Relaxed structures: Mo12PtGe3

In Mo12PtGe3, one Ge atom in 6 (site 2 of 2) was replaced by Ga, As or Sn. All runs used one cell of 32 atoms, in which the atoms and the lattice relaxed.

Mo12PtGe3 (Pmmm), relaxed in r2SCAN:
{"group": "Pmmm", "cell": {"a": 4.945, "b": 4.953, "c": 9.898}, "sites": [["Ge", "1h", 0.5, 0.5, 0.5], ["Ge", "2q", 0, 0, 0.2508], ["Mo", "2m", 0, 0.2441, 0], ["Mo", "2n", 0, 0.2514, 0.5], ["Mo", "2s", 0.5, 0, 0.1276], ["Mo", "2s", 0.5, 0, 0.376], ["Mo", "4x", 0.2462, 0.5, 0.2514], ["Pt", "1f", 0.5, 0.5, 0]]}

Mo12PtGe3 (Pmmm), relaxed in PBEsol:
{"group": "Pmmm", "cell": {"a": 4.918, "b": 4.926, "c": 9.844}, "sites": [["Ge", "1h", 0.5, 0.5, 0.5], ["Ge", "2q", 0, 0, 0.2509], ["Mo", "2m", 0, 0.2446, 0], ["Mo", "2n", 0, 0.2514, 0.5], ["Mo", "2s", 0.5, 0, 0.1276], ["Mo", "2s", 0.5, 0, 0.3761], ["Mo", "4x", 0.2467, 0.5, 0.2512], ["Pt", "1f", 0.5, 0.5, 0]]}

Mo12PtGe3 (Pmmm), relaxed in HSE06:
{"group": "Pmmm", "cell": {"a": 4.919, "b": 4.929, "c": 9.848}, "sites": [["Ge", "1h", 0.5, 0.5, 0.5], ["Ge", "2q", 0, 0, 0.2507], ["Mo", "2m", 0, 0.2445, 0], ["Mo", "2n", 0, 0.2516, 0.5], ["Mo", "2s", 0.5, 0, 0.1276], ["Mo", "2s", 0.5, 0, 0.376], ["Mo", "4x", 0.245, 0.5, 0.2512], ["Pt", "1f", 0.5, 0.5, 0]]}

Ga substituting for Ge (site 2 of 2) in Mo12PtGe3 (Pmmm), 1 in 6, relaxed in r2SCAN:
{"group": "Fmm2", "cell": {"a": 9.887, "b": 9.91, "c": 19.8}, "sites": [["Ga", "4a", 0, 0, 0.8746], ["Ge", "4a", 0, 0, 0.1252], ["Ge", "4a", 0, 0, 0.3747], ["Ge", "4a", 0, 0, 0.6253], ["Ge", "8b", 0.25, 0.25, 0.2502], ["Mo", "8c", 0, 0.1221, 0.9998], ["Mo", "8c", 0, 0.1222, 0.5], ["Mo", "8c", 0, 0.1256, 0.7499], ["Mo", "8c", 0, 0.1258, 0.25], ["Mo", "8d", 0.2499, 0, 0.1881], ["Mo", "8d", 0.2499, 0, 0.9363], ["Mo", "8d", 0.2499, 0, 0.812], ["Mo", "8d", 0.2499, 0, 0.0637], ["Mo", "16e", 0.1231, 0.25, 0.6257], ["Mo", "16e", 0.1231, 0.2499, 0.3743], ["Pt", "8b", 0.25, 0.25, 0.0001]]}

Ga substituting for Ge (site 2 of 2) in Mo12PtGe3 (Pmmm), 1 in 6, relaxed in PBEsol:
{"group": "Fmm2", "cell": {"a": 9.833, "b": 9.855, "c": 19.694}, "sites": [["Ga", "4a", 0, 0, 0.8745], ["Ge", "4a", 0, 0, 0.1252], ["Ge", "4a", 0, 0, 0.3747], ["Ge", "4a", 0, 0, 0.6254], ["Ge", "8b", 0.25, 0.25, 0.2502], ["Mo", "8c", 0, 0.1222, 0.9999], ["Mo", "8c", 0, 0.1223, 0.5], ["Mo", "8c", 0, 0.1255, 0.7499], ["Mo", "8c", 0, 0.1257, 0.25], ["Mo", "8d", 0.2499, 0, 0.1881], ["Mo", "8d", 0.2499, 0, 0.812], ["Mo", "8d", 0.25, 0, 0.0637], ["Mo", "8d", 0.25, 0, 0.9363], ["Mo", "16e", 0.1233, 0.25, 0.1257], ["Mo", "16e", 0.1233, 0.2499, 0.3744], ["Pt", "8b", 0.25, 0.25, 0]]}

Ga substituting for Ge (site 2 of 2) in Mo12PtGe3 (Pmmm), 1 in 6, relaxed in HSE06:
{"group": "Fmm2", "cell": {"a": 9.837, "b": 9.862, "c": 19.703}, "sites": [["Ga", "4a", 0, 0, 0.8746], ["Ge", "4a", 0, 0, 0.1251], ["Ge", "4a", 0, 0, 0.3748], ["Ge", "4a", 0, 0, 0.6251], ["Ge", "8b", 0.25, 0.25, 0.2502], ["Mo", "8c", 0, 0.1224, 0.9999], ["Mo", "8c", 0, 0.1225, 0.5], ["Mo", "8c", 0, 0.1257, 0.7498], ["Mo", "8c", 0, 0.1258, 0.25], ["Mo", "8d", 0.2499, 0, 0.1881], ["Mo", "8d", 0.2499, 0, 0.4363], ["Mo", "8d", 0.2499, 0, 0.0637], ["Mo", "8d", 0.2499, 0, 0.3119], ["Mo", "16e", 0.1225, 0.25, 0.6256], ["Mo", "16e", 0.1226, 0.2498, 0.3744], ["Pt", "8b", 0.25, 0.25, 0.0001]]}

As substituting for Ge (site 2 of 2) in Mo12PtGe3 (Pmmm), 1 in 6, relaxed in r2SCAN:
{"group": "Fmm2", "cell": {"a": 9.894, "b": 9.903, "c": 19.791}, "sites": [["As", "4a", 0, 0, 0.8748], ["Ge", "4a", 0, 0, 0.1255], ["Ge", "4a", 0, 0, 0.3746], ["Ge", "4a", 0, 0, 0.6255], ["Ge", "8b", 0.25, 0.25, 0.2498], ["Mo", "8c", 0, 0.1221, 0.5001], ["Mo", "8c", 0, 0.1222, 0.0004], ["Mo", "8c", 0, 0.1255, 0.25], ["Mo", "8c", 0, 0.1258, 0.75], ["Mo", "8d", 0.2495, 0, 0.4361], ["Mo", "8d", 0.2496, 0, 0.312], ["Mo", "8d", 0.2497, 0, 0.5639], ["Mo", "8d", 0.2499, 0, 0.1879], ["Mo", "16e", 0.123, 0.2498, 0.3742], ["Mo", "16e", 0.1231, 0.25, 0.1256], ["Pt", "8b", 0.25, 0.25, 0.5]]}

As substituting for Ge (site 2 of 2) in Mo12PtGe3 (Pmmm), 1 in 6, relaxed in PBEsol:
{"group": "Fmm2", "cell": {"a": 9.84, "b": 9.848, "c": 19.683}, "sites": [["As", "4a", 0, 0, 0.8747], ["Ge", "4a", 0, 0, 0.1255], ["Ge", "4a", 0, 0, 0.3745], ["Ge", "4a", 0, 0, 0.6256], ["Ge", "8b", 0.25, 0.25, 0.2498], ["Mo", "8c", 0, 0.1224, 0.5], ["Mo", "8c", 0, 0.1225, 0.0003], ["Mo", "8c", 0, 0.1255, 0.25], ["Mo", "8c", 0, 0.1258, 0.75], ["Mo", "8d", 0.2496, 0, 0.4361], ["Mo", "8d", 0.2497, 0, 0.312], ["Mo", "8d", 0.2498, 0, 0.5639], ["Mo", "8d", 0.25, 0, 0.1879], ["Mo", "16e", 0.1234, 0.2499, 0.3743], ["Mo", "16e", 0.1234, 0.25, 0.1256], ["Pt", "8b", 0.25, 0.25, 0.5]]}

Sn substituting for Ge (site 2 of 2) in Mo12PtGe3 (Pmmm), 1 in 6, relaxed in r2SCAN:
{"group": "Fmm2", "cell": {"a": 9.928, "b": 9.946, "c": 19.88}, "sites": [["Ge", "4a", 0, 0, 0.126], ["Ge", "4a", 0, 0, 0.3749], ["Ge", "4a", 0, 0, 0.6248], ["Ge", "8b", 0.25, 0.25, 0.2499], ["Mo", "8c", 0, 0.1226, 0.5007], ["Mo", "8c", 0, 0.1234, 0.0027], ["Mo", "8c", 0, 0.1256, 0.2495], ["Mo", "8c", 0, 0.1273, 0.7474], ["Mo", "8d", 0.2453, 0, 0.311], ["Mo", "8d", 0.2457, 0, 0.437], ["Mo", "8d", 0.2496, 0, 0.5639], ["Mo", "8d", 0.2499, 0, 0.1877], ["Mo", "16e", 0.1235, 0.2499, 0.6256], ["Mo", "16e", 0.1243, 0.2452, 0.3744], ["Pt", "8b", 0.25, 0.25, 0.0001], ["Sn", "4a", 0, 0, 0.8745]]}

Sn substituting for Ge (site 2 of 2) in Mo12PtGe3 (Pmmm), 1 in 6, relaxed in PBEsol:
{"group": "Fmm2", "cell": {"a": 9.873, "b": 9.891, "c": 19.771}, "sites": [["Ge", "4a", 0, 0, 0.1261], ["Ge", "4a", 0, 0, 0.3748], ["Ge", "4a", 0, 0, 0.6249], ["Ge", "8b", 0.25, 0.25, 0.25], ["Mo", "8c", 0, 0.1226, 0.5007], ["Mo", "8c", 0, 0.1233, 0.0027], ["Mo", "8c", 0, 0.1256, 0.2494], ["Mo", "8c", 0, 0.1272, 0.7474], ["Mo", "8d", 0.2453, 0, 0.311], ["Mo", "8d", 0.2457, 0, 0.437], ["Mo", "8d", 0.2496, 0, 0.5639], ["Mo", "8d", 0.2498, 0, 0.1877], ["Mo", "16e", 0.1237, 0.2499, 0.6256], ["Mo", "16e", 0.1244, 0.2453, 0.3744], ["Pt", "8b", 0.25, 0.25, 0.0001], ["Sn", "4a", 0, 0, 0.8744]]}

Sn substituting for Ge (site 2 of 2) in Mo12PtGe3 (Pmmm), 1 in 6, relaxed in HSE06:
{"group": "Fmm2", "cell": {"a": 9.876, "b": 9.897, "c": 19.779}, "sites": [["Ge", "4a", 0, 0, 0.1259], ["Ge", "4a", 0, 0, 0.375], ["Ge", "4a", 0, 0, 0.6247], ["Ge", "8b", 0.25, 0.25, 0.2499], ["Mo", "8c", 0, 0.1232, 0.5007], ["Mo", "8c", 0, 0.1239, 0.0025], ["Mo", "8c", 0, 0.1258, 0.2495], ["Mo", "8c", 0, 0.1276, 0.7475], ["Mo", "8d", 0.2452, 0, 0.311], ["Mo", "8d", 0.2458, 0, 0.4371], ["Mo", "8d", 0.2496, 0, 0.5638], ["Mo", "8d", 0.2499, 0, 0.1878], ["Mo", "16e", 0.1229, 0.2499, 0.6255], ["Mo", "16e", 0.1238, 0.2451, 0.3745], ["Pt", "8b", 0.25, 0.25, 0.0002], ["Sn", "4a", 0, 0, 0.8744]]}
